Relaxed structures: Cmcm SnSe(010) on I41/amd NbBO4(110)

4 cells of SnSe(010) on 3 of NbBO4(110), with [100] along [1-10]; the film is strained by +3.3% and −2.8% in the plane and +0.3% along its normal. The learned potential PET-MAD placed the film on the substrate, for up to three pairs of terminations. DFT then relaxed up to 6 Å on each side of the interface, with the rest of the substrate held and the rest of the film rigid, and the same atoms of each slab alone.

The interface (24 B, 24 Nb, 96 O, 32 Se and 32 Sn atoms), relaxed in r2SCAN+rVV10:
208
Lattice="-7.4594 4.6517 0 -0.6216 -9.3035 0 0 0 53.76" pbc="T T F"
O -1.902 -8.26 6.53
O -1.602 -5.699 6.52
O -4.181 -3.608 6.53
O -3.882 -1.047 6.52
O -6.461 1.044 6.53
O -6.161 3.604 6.52
B -1.761 -6.979 7.274
B -4.04 -2.328 7.274
B -6.319 2.324 7.274
Nb -5.492 -4.651 7.498
Nb -0.312 -4.651 7.498
Nb -2.591 0.001 7.498
O -2.998 -7.244 8.136
O -5.278 -2.592 8.136
O -7.557 2.059 8.136
O -0.536 -6.702 8.153
O -2.815 -2.051 8.153
O -5.095 2.601 8.153
O -4.096 -5.02 8.86
O -6.89 -4.279 8.853
O -1.71 -4.279 8.853
O -6.375 -0.368 8.86
O -1.195 -0.368 8.86
O -3.989 0.373 8.853
Nb -4.352 -6.976 9.611
B -2.901 -4.651 9.646
Nb -6.631 -2.324 9.611
Nb -1.451 -2.324 9.611
B -5.181 0.001 9.646
B -0.001 0.001 9.646
O -0.772 -8.083 10.418
O -2.745 -5.873 10.413
O -3.052 -3.432 10.418
O -5.024 -1.221 10.413
O -5.331 1.22 10.418
O -7.304 3.431 10.413
O -5.334 -5.877 11.03
O -5.647 -3.426 11.03
O -0.467 -3.426 11.03
O -7.613 -1.225 11.03
O -2.433 -1.225 11.03
O -2.746 1.226 11.03
Nb -1.761 -6.978 11.815
B -5.491 -4.652 11.815
B -0.311 -4.652 11.815
Nb -4.04 -2.326 11.815
B -2.59 0 11.815
Nb -6.32 2.326 11.815
O -6.665 -5.049 12.601
O -1.485 -5.049 12.601
O -4.317 -4.254 12.601
O -3.764 -0.397 12.601
O -6.596 0.398 12.601
O -1.416 0.398 12.601
O -3.178 -6.58 13.227
O -7.804 -2.723 13.227
O -2.624 -2.723 13.227
O -5.457 -1.928 13.227
O -0.277 -1.928 13.227
O -4.904 1.928 13.227
Nb -2.901 -4.652 14.013
B -6.631 -2.326 14.013
B -1.45 -2.326 14.013
Nb -5.18 0 14.013
Nb 0 0 14.013
B -3.73 2.326 14.013
O -4.511 -5.749 14.798
O -6.471 -3.555 14.798
O -1.291 -3.555 14.798
O -6.79 -1.097 14.798
O -1.61 -1.097 14.798
O -3.57 1.097 14.798
O -1.602 -8.207 15.425
O -1.921 -5.749 15.425
O -3.881 -3.555 15.425
O -4.2 -1.097 15.425
O -6.16 1.097 15.425
O -6.479 3.555 15.425
B -1.761 -6.978 16.21
Nb -5.491 -4.652 16.21
Nb -0.311 -4.652 16.21
B -4.04 -2.326 16.21
Nb -2.59 0 16.21
B -6.32 2.326 16.21
O -2.935 -7.375 16.996
O -0.587 -6.58 16.996
O -5.214 -2.723 16.996
O -2.867 -1.928 16.996
O -7.494 1.928 16.996
O -5.146 2.723 16.996
O -4.075 -5.049 17.622
O -6.907 -4.254 17.622
O -1.727 -4.254 17.622
O -6.354 -0.397 17.622
O -1.174 -0.397 17.622
O -4.006 0.398 17.622
B -2.901 -4.652 18.408
Nb -6.631 -2.326 18.408
Nb -1.45 -2.326 18.408
B -5.18 0 18.408
B 0 0 18.408
Nb -3.73 2.326 18.408
O -0.777 -8.077 19.2
O -2.748 -5.876 19.202
O -3.056 -3.425 19.201
O -5.027 -1.225 19.202
O -5.335 1.227 19.199
O -7.306 3.427 19.202
O -5.337 -5.875 19.823
O -5.649 -3.426 19.826
O -0.468 -3.427 19.823
O -7.619 -1.222 19.82
O -2.438 -1.223 19.821
O -2.748 1.225 19.823
Nb -1.762 -6.975 20.609
B -5.494 -4.652 20.588
B -0.311 -4.651 20.589
Nb -4.042 -2.324 20.613
B -2.594 0 20.587
Nb -6.32 2.323 20.611
O -6.679 -5.036 21.383
O -1.5 -5.032 21.384
O -4.305 -4.27 21.38
O -3.781 -0.383 21.38
O -6.577 0.38 21.373
O -1.404 0.381 21.378
O -3.12 -6.686 22.092
O -7.864 -2.613 22.077
O -2.68 -2.614 22.089
O -5.394 -2.035 22.105
O -0.218 -2.043 22.093
O -4.963 2.033 22.093
Nb -2.911 -4.653 22.728
Nb -5.179 0.001 22.736
Nb -0.005 0 22.721
B -6.644 -2.312 22.939
B -1.454 -2.323 22.94
B -3.732 2.321 22.942
O -4.235 -5.699 23.697
O -6.774 -3.591 23.698
O -1.589 -3.607 23.704
O -6.535 -1.022 23.677
O -1.318 -1.039 23.692
O -3.848 1.044 23.699
Sn -3.311 -6.883 26.497
Sn -4.828 -1.047 26.512
Sn -6.99 -4.518 26.629
Sn -1.096 -3.335 26.605
Se -3.82 -4.095 26.736
Se -5.372 1.709 26.75
Se -7.516 -1.766 26.805
Se -1.652 -0.586 26.878
Se -3.073 -6.973 29.231
Se -4.617 -1.181 29.215
Se -6.766 -4.67 29.328
Se -0.881 -3.5 29.336
Sn -4.066 -3.93 29.457
Sn -7.836 -1.595 29.501
Sn -1.94 -0.412 29.543
Sn -5.641 1.88 29.477
Sn -1.143 -8.198 32.47
Sn -4.872 -5.872 32.47
Sn -2.697 -2.384 32.47
Sn -6.426 -0.058 32.47
Se -1.916 -5.292 32.704
Se -5.646 -2.966 32.704
Se -3.47 0.523 32.704
Se -7.2 2.849 32.704
Se -1.141 -8.198 35.173
Se -4.87 -5.872 35.173
Se -2.695 -2.383 35.173
Se -6.424 -0.058 35.173
Sn -1.923 -5.29 35.408
Sn -5.652 -2.964 35.408
Sn -3.477 0.524 35.408
Sn -7.206 2.85 35.408
Sn -3.007 -7.035 38.356
Sn -6.737 -4.71 38.356
Sn -0.832 -3.547 38.356
Sn -4.561 -1.221 38.356
Se -3.781 -4.129 38.59
Se -7.51 -1.803 38.59
Se -1.605 -0.64 38.59
Se -5.335 1.686 38.59
Se -3.005 -7.035 41.059
Se -6.735 -4.709 41.059
Se -0.83 -3.546 41.059
Se -4.56 -1.22 41.059
Sn -3.787 -4.127 41.294
Sn -7.517 -1.802 41.294
Sn -1.612 -0.639 41.294
Sn -5.341 1.687 41.294
Sn -1.584 -7.975 44.233
Sn -5.314 -5.649 44.233
Sn -3.138 -2.16 44.233
Sn -6.868 0.165 44.233
Se -2.081 -5.237 44.507
Se -5.81 -2.911 44.507
Se -3.635 0.578 44.507
Se -7.364 2.903 44.507
Se -1.287 -8.152 46.934
Se -5.017 -5.826 46.934
Se -2.841 -2.337 46.934
Se -6.571 -0.011 46.934
Sn -2.327 -5.082 47.214
Sn -6.057 -2.756 47.214
Sn -0.152 -1.593 47.214
Sn -3.881 0.733 47.214

The strained slab of Cmcm SnSe(010) alone (32 Se and 32 Sn atoms), relaxed in r2SCAN+rVV10:
64
Lattice="-7.4594 4.6517 0 -0.6216 -9.3035 0 0 0 34.56" pbc="T T F"
Sn -3.235 -6.706 6.958
Sn -6.964 -4.38 6.959
Sn -1.059 -3.217 6.959
Sn -4.789 -0.891 6.96
Se -3.747 -3.961 7.248
Se -7.477 -1.635 7.248
Se -1.571 -0.472 7.248
Se -5.301 1.854 7.248
Se -2.976 -6.857 9.648
Se -6.706 -4.531 9.649
Se -0.801 -3.369 9.649
Se -4.53 -1.043 9.65
Sn -4.027 -3.785 9.946
Sn -7.756 -1.46 9.945
Sn -1.851 -0.296 9.945
Sn -5.581 2.029 9.945
Sn -0.967 -8.068 12.872
Sn -4.696 -5.742 12.872
Sn -2.521 -2.253 12.872
Sn -6.25 0.073 12.872
Se -1.74 -5.161 13.106
Se -5.47 -2.835 13.106
Se -3.294 0.654 13.106
Se -7.023 2.979 13.106
Se -0.965 -8.067 15.575
Se -4.694 -5.741 15.575
Se -2.519 -2.253 15.575
Se -6.248 0.073 15.575
Sn -1.747 -5.16 15.81
Sn -5.476 -2.834 15.81
Sn -3.301 0.655 15.81
Sn -7.03 2.981 15.81
Sn -2.831 -6.905 18.758
Sn -6.561 -4.579 18.758
Sn -0.656 -3.416 18.758
Sn -4.385 -1.09 18.758
Se -3.605 -3.998 18.992
Se -7.334 -1.672 18.992
Se -1.429 -0.509 18.992
Se -5.159 1.817 18.992
Se -2.829 -6.904 21.46
Se -6.559 -4.579 21.46
Se -0.654 -3.416 21.46
Se -4.383 -1.09 21.46
Sn -3.611 -3.997 21.696
Sn -7.341 -1.671 21.696
Sn -1.436 -0.508 21.696
Sn -5.165 1.818 21.696
Sn -1.408 -7.844 24.635
Sn -5.137 -5.519 24.635
Sn -2.962 -2.03 24.635
Sn -6.691 0.296 24.635
Se -1.905 -5.106 24.909
Se -5.634 -2.781 24.909
Se -3.459 0.708 24.909
Se -7.188 3.034 24.909
Se -1.111 -8.021 27.336
Se -4.841 -5.695 27.336
Se -2.665 -2.206 27.336
Se -6.395 0.12 27.336
Sn -2.151 -4.951 27.616
Sn -5.881 -2.626 27.616
Sn -3.705 0.863 27.616
Sn -7.435 3.189 27.616
